Relaxed structures from a DFT study of the aqueous cleavage of the Si-Ge bond of Si(SiH3)2(OH)-GeH3 (a cluster model of SiGe) by F⁻; 3 further explicit waters

They can include metastable forms and fragments. Learned potentials proposed many of the starting structures.

The reactants' complex (1 F, 1 Ge, 16 H, 4 O and 3 Si atoms, charge -1, singlet), relaxed in B3LYP-D4 in a continuum of water:
25
pbc="F F F"
O 0.054 -1.401 0.497
Si 1.101 -0.217 -0.023
Si 2.731 -1.261 -1.353
Si 2.167 0.879 1.767
Ge -0.027 1.432 -1.359
F -2.087 -0.593 1.507
O -3.343 -0.435 -0.768
O -1.93 1.773 2.599
O -1.517 -2.387 -1.679
H -0.804 -1.087 0.95
H 2.111 -1.937 -2.524
H 3.688 -0.237 -1.852
H 3.495 -2.278 -0.58
H 2.869 -0.087 2.655
H 3.171 1.84 1.234
H 1.196 1.642 2.6
H 0.958 2.553 -1.761
H -0.598 0.818 -2.655
H -1.196 2.086 -0.592
H -3.1 0.422 -1.15
H -2.896 -0.45 0.124
H -1.966 0.87 2.182
H -0.987 1.987 2.64
H -2.221 -1.728 -1.491
H -0.869 -2.206 -0.969

The products' complex (1 F, 1 Ge, 16 H, 4 O and 3 Si atoms, charge -1, singlet), relaxed in B3LYP-D4 in a continuum of water:
25
pbc="F F F"
O 1.135 0.989 0.701
Si 1.09 1.495 -0.806
Si -1.068 2.154 -1.526
Si 2.1 -0.011 -2.329
Ge -2 -1.812 -0.038
F 1.998 2.876 -0.983
O -0.018 -1.345 3.423
O -0.901 1.115 2.36
O 1.875 -1.463 1.324
H 0.677 -1.497 2.744
H -1.756 2.999 -0.51
H -1.926 0.963 -1.776
H -1.009 2.932 -2.796
H 3.51 -0.307 -1.944
H 1.364 -1.304 -2.375
H 2.118 0.541 -3.713
H -2.768 -2.173 -1.323
H -1.978 -3.031 0.902
H -2.712 -0.641 0.66
H -0.406 -0.486 3.143
H -0.564 -1.41 -0.397
H -1.684 0.874 1.842
H -0.143 1.103 1.697
H 1.616 -0.53 1.053
H 1.449 -2.032 0.666

An intermediate (1 F, 1 Ge, 16 H, 4 O and 3 Si atoms, charge -1, singlet), relaxed in B3LYP-D4 in a continuum of water:
25
pbc="F F F"
O 1.51 0.485 0.266
Si 0.448 -0.853 0.404
Si -1.712 -0.829 -0.519
Si 1.025 -2.724 1.699
Ge -0.459 0.312 2.507
F 1.194 -1.535 -1.087
O 0.343 2.909 -0.223
O 1.091 0.008 -3.392
O -0.54 2.18 -2.716
H 2.135 0.395 -0.472
H -2.247 0.56 -0.611
H -2.622 -1.571 0.403
H -1.867 -1.439 -1.872
H 1.492 -3.928 0.949
H -0.147 -3.144 2.518
H 2.113 -2.373 2.66
H -1.015 1.762 2.29
H 0.593 0.534 3.648
H -1.637 -0.379 3.272
H -0.365 3.006 0.432
H 0.783 2.058 0.02
H 1.133 -0.565 -2.602
H 0.505 0.754 -3.13
H -1.464 1.9 -2.638
H -0.287 2.474 -1.805

An intermediate (1 F, 1 Ge, 16 H, 4 O and 3 Si atoms, charge -1, singlet), relaxed in B3LYP-D4 in a continuum of water:
25
pbc="F F F"
O 0.379 -0.235 -1.563
Si 1.569 0.097 -0.436
Si 1.372 2.086 0.772
Si 2.652 -1.715 0.561
Ge -0.393 -0.657 1.694
F 2.714 0.572 -1.594
O -1.399 1.79 -2.202
O -1.771 -1.869 -1.259
O -3.226 0.409 -0.649
H -0.68 1.137 -2.029
H 2.232 3.196 0.254
H -0.024 2.604 0.768
H 1.779 1.855 2.185
H 3.989 -2.025 -0.036
H 1.847 -2.963 0.459
H 2.879 -1.423 2.003
H -1.747 0.18 1.761
H -0.086 -0.668 3.252
H -1.057 -2.1 1.599
H -1.092 2.614 -1.794
H -2.629 0.993 -1.178
H -0.352 -0.874 -1.358
H -1.675 -2.346 -0.418
H -2.882 0.475 0.259
H -2.398 -1.134 -1.05

A reactant or product on its own (1 Ge, 10 H, 1 O and 3 Si atoms, singlet), relaxed in B3LYP-D4 in a continuum of water:
15
pbc="F F F"
O -1.982 -0.165 -0.846
Si -0.429 -0.033 -0.214
Si 0.601 -2.144 -0.056
Si 0.759 1.325 -1.713
Ge -0.472 0.991 1.957
H -2.63 -0.68 -0.341
H -0.19 -3.05 0.821
H 0.728 -2.783 -1.393
H 1.961 -1.992 0.527
H 0.803 0.715 -3.069
H 0.138 2.673 -1.819
H 2.151 1.479 -1.215
H 0.955 1.07 2.539
H -1.346 0.171 2.931
H -1.046 2.422 1.889

A reactant or product on its own (1 F, 7 H, 1 O and 3 Si atoms, singlet), relaxed in B3LYP-D4 in a continuum of water:
12
pbc="F F F"
O -1.925 -0.718 -0.104
Si -0.412 -0.318 0.42
F -0.24 -0.912 1.942
Si 1.274 -1.347 -0.865
Si -0.377 2.029 0.583
H -2.116 -1.623 -0.398
H 1.054 -2.817 -0.905
H 1.236 -0.808 -2.249
H 2.605 -1.066 -0.268
H -0.542 2.619 -0.77
H -1.482 2.493 1.462
H 0.923 2.468 1.152
